Relaxed crystal structures

RbKNaSb (F-43m), relaxed in r2SCAN+rVV10:
{"group": "F-43m", "cell": {"a": 8.129}, "sites": [["Sb", "4a", 0, 0, 0], ["Rb", "4b", 0.5, 0.5, 0.5], ["K", "4c", 0.25, 0.25, 0.25], ["Na", "4d", 0.75, 0.75, 0.75]]}
